Relaxed structures: P63/mmc MnAs(10-11) on P63/mmc BN(0001)

2 cells of MnAs(10-11) on 9 of BN(0001), with [2-1-1-3] along [5-4-10]; the film is strained by +4.9% and −4.8% in the plane and +0.0% along its normal. The learned potential PET-MAD placed the film on the substrate, for up to three pairs of terminations. DFT then relaxed up to 6 Å on each side of the interface, with the rest of the substrate held and the rest of the film rigid, and the same atoms of each slab alone.

The interface (20 As, 54 B, 20 Mn and 54 N atoms), relaxed in r2SCAN+rVV10:
148
Lattice="-1.2511 6.5011 0 -7.5069 0 0 0 0 44.8" pbc="T T F"
N -6.239 0.723 6.623
N -3.737 0.723 6.623
N -1.235 0.723 6.623
B -7.49 1.445 6.623
B -4.988 1.445 6.623
B -2.486 1.445 6.623
N -7.49 2.89 6.623
N -4.988 2.89 6.623
N -2.486 2.89 6.623
B -6.239 3.612 6.623
B -3.737 3.612 6.623
B -1.234 3.612 6.623
N -6.239 5.057 6.623
N -3.737 5.057 6.623
N -1.235 5.057 6.623
B -7.49 5.779 6.623
B -4.988 5.779 6.623
B -2.486 5.779 6.623
B -6.265 0.713 9.946
B -3.763 0.713 9.946
B -1.261 0.713 9.946
N -7.517 1.436 9.946
N -5.014 1.436 9.946
N -2.512 1.436 9.946
B -7.516 2.88 9.946
B -5.014 2.88 9.946
B -2.512 2.88 9.946
N -6.266 3.603 9.946
N -3.763 3.603 9.946
N -1.261 3.603 9.946
B -6.265 5.047 9.946
B -3.763 5.047 9.946
B -1.261 5.047 9.946
N -7.517 5.77 9.946
N -5.014 5.77 9.946
N -2.512 5.77 9.946
N -6.256 0.722 13.315
N -3.753 0.722 13.315
N -1.251 0.722 13.315
B -7.507 1.445 13.315
B -5.005 1.445 13.315
B -2.502 1.445 13.315
N -7.507 2.889 13.315
N -5.005 2.889 13.315
N -2.502 2.889 13.315
B -6.256 3.612 13.315
B -3.753 3.612 13.315
B -1.251 3.612 13.315
N -6.256 5.056 13.315
N -3.753 5.056 13.315
N -1.251 5.056 13.315
B -7.507 5.779 13.315
B -5.005 5.779 13.315
B -2.502 5.779 13.315
B -6.256 0.722 16.55
B -3.753 0.722 16.55
B -1.251 0.722 16.55
N -7.507 1.445 16.55
N -5.005 1.445 16.55
N -2.502 1.445 16.55
B -7.507 2.889 16.55
B -5.005 2.889 16.55
B -2.502 2.889 16.55
N -6.256 3.612 16.55
N -3.753 3.612 16.55
N -1.251 3.612 16.55
B -6.256 5.056 16.55
B -3.753 5.056 16.55
B -1.251 5.056 16.55
N -7.507 5.779 16.55
N -5.005 5.779 16.55
N -2.502 5.779 16.55
N -6.253 0.899 19.826
N -3.75 0.899 19.819
N -1.248 0.899 19.822
B -7.504 1.621 19.827
B -5.002 1.621 19.824
B -2.499 1.621 19.822
N -7.504 3.066 19.83
N -5.002 3.066 19.823
N -2.5 3.066 19.821
B -6.253 3.788 19.826
B -3.751 3.789 19.822
B -1.249 3.788 19.826
N -6.253 5.233 19.83
N -3.751 5.233 19.822
N -1.248 5.232 19.832
B -7.504 5.956 19.83
B -5.002 5.956 19.823
B -2.499 5.956 19.825
B -3.743 0.988 23.04
N -4.994 1.707 23.032
N -2.493 1.709 23.004
B -6.245 0.988 23.109
B -1.244 0.99 23.09
N -7.498 1.71 23.109
B -4.989 3.143 23.089
B -2.501 3.142 23.099
N -3.744 3.875 23.068
B -6.247 5.332 23.141
B -3.743 5.324 23.091
N -7.498 6.044 23.123
N -4.995 6.043 23.074
N -2.492 6.045 23.1
B -7.495 3.142 23.196
N -6.241 3.877 23.209
B -1.241 5.333 23.167
N -1.247 3.875 23.251
Mn -5.61 3.884 25.821
Mn -1.732 3.894 25.785
As -6.001 1.619 26.564
As -2.242 1.651 26.555
Mn -4.184 0.03 27.006
Mn -0.473 0.03 27.017
As -3.661 4.79 27.046
As -7.417 4.86 27.132
Mn -7.732 2.479 28.267
Mn -3.981 2.473 28.265
As -4.277 0.238 29.523
As -0.529 0.237 29.528
Mn -7.545 4.945 29.711
Mn -3.786 4.946 29.68
As -5.801 3.159 29.916
As -2.05 3.156 29.915
Mn -6.118 0.906 31.092
Mn -2.365 0.906 31.092
As -7.59 5.12 32.264
As -3.836 5.12 32.264
Mn -5.882 3.362 32.498
Mn -2.128 3.362 32.498
As -4.174 1.604 32.732
As -0.421 1.604 32.732
Mn -5.646 5.817 33.903
Mn -1.892 5.817 33.903
As -5.866 3.529 35.074
As -2.112 3.529 35.074
Mn -4.158 1.771 35.309
Mn -0.405 1.771 35.309
As -6.204 0.014 35.543
As -2.451 0.014 35.543
Mn -7.675 4.227 36.714
Mn -3.922 4.227 36.714
As -4.142 1.939 37.885
As -0.389 1.939 37.885
Mn -6.188 0.181 38.12
Mn -2.435 0.181 38.12
As -5.732 4.925 38.354
As -1.978 4.925 38.354

The strained slab of P63/mmc MnAs(10-11) alone (20 As and 20 Mn atoms), relaxed in r2SCAN+rVV10:
40
Lattice="-1.2511 6.5011 0 -7.5069 0 0 0 0 25.92" pbc="T T F"
Mn -5.374 4.355 6.817
Mn -1.621 4.355 6.817
As -5.84 2.123 7.611
As -2.086 2.123 7.611
Mn -4.039 0.525 8.06
Mn -0.286 0.525 8.06
As -7.252 5.313 8.123
As -3.498 5.313 8.123
Mn -7.602 2.987 9.3
Mn -3.849 2.987 9.3
As -4.137 0.741 10.57
As -0.384 0.741 10.57
Mn -7.404 5.435 10.744
Mn -3.65 5.435 10.744
As -5.665 3.654 10.957
As -1.911 3.654 10.957
Mn -5.975 1.406 12.14
Mn -2.221 1.406 12.14
As -7.446 5.619 13.311
As -3.692 5.619 13.311
Mn -5.738 3.861 13.546
Mn -1.985 3.861 13.546
As -7.784 2.103 13.78
As -4.031 2.103 13.78
Mn -5.502 6.317 14.951
Mn -1.749 6.317 14.951
As -5.722 4.029 16.122
As -1.969 4.029 16.122
Mn -7.768 2.271 16.357
Mn -4.015 2.271 16.357
As -6.061 0.513 16.591
As -2.307 0.513 16.591
Mn -7.532 4.726 17.762
Mn -3.778 4.726 17.762
As -7.752 2.438 18.933
As -3.999 2.438 18.933
Mn -6.044 0.681 19.168
Mn -2.291 0.681 19.168
As -5.588 5.424 19.402
As -1.835 5.424 19.402

The interface (20 As, 54 B, 20 Mn and 54 N atoms), relaxed in r2SCAN+rVV10:
148
Lattice="-1.2511 6.5011 0 -7.5069 0 0 0 0 46.08" pbc="T T F"
N -6.239 0.723 6.673
N -3.737 0.723 6.673
N -1.235 0.723 6.673
B -7.49 1.445 6.674
B -4.988 1.445 6.674
B -2.486 1.445 6.674
N -7.49 2.89 6.673
N -4.988 2.89 6.673
N -2.486 2.89 6.673
B -6.239 3.612 6.674
B -3.737 3.612 6.674
B -1.234 3.612 6.674
N -6.239 5.057 6.673
N -3.737 5.057 6.673
N -1.235 5.057 6.673
B -7.49 5.779 6.674
B -4.988 5.779 6.674
B -2.486 5.779 6.674
B -6.265 0.713 9.997
B -3.763 0.713 9.997
B -1.261 0.713 9.997
N -7.517 1.436 9.997
N -5.014 1.436 9.997
N -2.512 1.436 9.997
B -7.516 2.88 9.997
B -5.014 2.88 9.997
B -2.512 2.88 9.997
N -6.266 3.603 9.997
N -3.763 3.603 9.997
N -1.261 3.603 9.997
B -6.265 5.047 9.997
B -3.763 5.047 9.997
B -1.261 5.047 9.997
N -7.517 5.77 9.997
N -5.014 5.77 9.997
N -2.512 5.77 9.997
N -6.256 0.722 13.365
N -3.753 0.722 13.365
N -1.251 0.722 13.365
B -7.507 1.445 13.365
B -5.005 1.445 13.365
B -2.502 1.445 13.365
N -7.507 2.889 13.365
N -5.005 2.889 13.365
N -2.502 2.889 13.365
B -6.256 3.612 13.365
B -3.753 3.612 13.365
B -1.251 3.612 13.365
N -6.256 5.056 13.365
N -3.753 5.056 13.365
N -1.251 5.056 13.365
B -7.507 5.779 13.365
B -5.005 5.779 13.365
B -2.502 5.779 13.365
B -6.256 0.722 16.601
B -3.753 0.722 16.601
B -1.251 0.722 16.601
N -7.507 1.445 16.601
N -5.005 1.445 16.601
N -2.502 1.445 16.601
B -7.507 2.889 16.601
B -5.005 2.889 16.601
B -2.502 2.889 16.601
N -6.256 3.612 16.601
N -3.753 3.612 16.601
N -1.251 3.612 16.601
B -6.256 5.056 16.601
B -3.753 5.056 16.601
B -1.251 5.056 16.601
N -7.507 5.779 16.601
N -5.005 5.779 16.601
N -2.502 5.779 16.601
N -6.257 0.703 19.871
N -3.754 0.704 19.87
N -1.253 0.701 19.87
B -7.509 1.423 19.871
B -5.006 1.425 19.871
B -2.503 1.425 19.871
N -7.51 2.868 19.871
N -5.006 2.87 19.872
N -2.503 2.87 19.871
B -6.259 3.591 19.871
B -3.754 3.592 19.869
B -1.252 3.593 19.87
N -6.256 5.035 19.869
N -3.757 5.036 19.869
N -1.252 5.038 19.869
B -7.507 5.759 19.869
B -5.007 5.761 19.87
B -2.505 5.757 19.869
B -3.756 0.668 23.142
B -1.258 0.67 23.139
N -2.508 1.394 23.148
N -6.26 3.558 23.146
B -6.259 5.004 23.142
B -3.755 5.007 23.136
B -1.251 5.006 23.142
N -7.508 5.729 23.142
N -5.007 5.726 23.117
N -2.504 5.727 23.115
B -6.258 0.672 23.155
N -7.512 1.389 23.153
N -5.006 1.393 23.157
B -7.51 2.833 23.152
B -5.009 2.836 23.164
B -2.502 2.837 23.164
N -3.755 3.56 23.182
N -1.252 3.56 23.153
As -5.722 5.139 26.424
As -1.959 5.146 26.431
As -5.864 1.802 26.849
As -2.115 1.797 26.849
Mn -7.7 3.409 26.784
Mn -3.94 3.414 26.769
Mn -7.491 6.017 27.934
Mn -3.741 6.016 27.933
As -7.763 3.796 29.264
As -4.008 3.793 29.257
Mn -6.016 2.004 29.381
Mn -2.26 2.003 29.382
As -4.294 0.201 29.61
As -0.54 0.199 29.609
Mn -5.834 4.463 30.865
Mn -2.083 4.463 30.866
As -6.071 2.177 31.977
As -2.318 2.177 31.977
Mn -4.364 0.419 32.212
Mn -0.61 0.419 32.212
As -7.661 5.162 32.446
As -3.907 5.162 32.446
Mn -7.881 2.874 33.617
Mn -4.128 2.874 33.617
As -4.348 0.587 34.788
As -0.594 0.587 34.788
Mn -7.645 5.33 35.023
Mn -3.891 5.33 35.023
As -5.937 3.572 35.257
As -2.184 3.572 35.257
Mn -6.157 1.284 36.428
Mn -2.404 1.284 36.428
As -7.628 5.498 37.599
As -3.875 5.498 37.599
Mn -5.921 3.74 37.833
Mn -2.167 3.74 37.833
As -4.213 1.982 38.068
As -0.46 1.982 38.068
Mn -5.685 6.195 39.239
Mn -1.931 6.195 39.239

The strained slab of P63/mmc MnAs(10-11) alone (20 As and 20 Mn atoms), relaxed in r2SCAN+rVV10:
40
Lattice="-1.2511 6.5011 0 -7.5069 0 0 0 0 25.92" pbc="T T F"
As -5.705 5.086 6.544
As -1.952 5.086 6.544
Mn -7.69 3.357 6.941
Mn -3.937 3.357 6.941
As -5.853 1.751 7.017
As -2.1 1.751 7.017
Mn -7.467 5.96 8.082
Mn -3.714 5.96 8.082
As -7.723 3.73 9.418
As -3.969 3.73 9.418
Mn -5.983 1.934 9.54
Mn -2.229 1.934 9.54
As -4.261 0.131 9.767
As -0.508 0.131 9.767
Mn -5.785 4.392 11.026
Mn -2.032 4.392 11.026
As -6.013 2.094 12.14
As -2.259 2.094 12.14
Mn -4.305 0.336 12.374
Mn -0.551 0.336 12.374
As -7.602 5.079 12.609
As -3.849 5.079 12.609
Mn -7.822 2.791 13.78
Mn -4.069 2.791 13.78
As -4.289 0.504 14.951
As -0.535 0.504 14.951
Mn -7.586 5.247 15.185
Mn -3.832 5.247 15.185
As -5.878 3.489 15.42
As -2.125 3.489 15.42
Mn -6.098 1.201 16.591
Mn -2.345 1.201 16.591
As -7.57 5.414 17.762
As -3.816 5.414 17.762
Mn -5.862 3.657 17.996
Mn -2.109 3.657 17.996
As -4.155 1.899 18.23
As -0.401 1.899 18.23
Mn -5.626 6.112 19.402
Mn -1.872 6.112 19.402
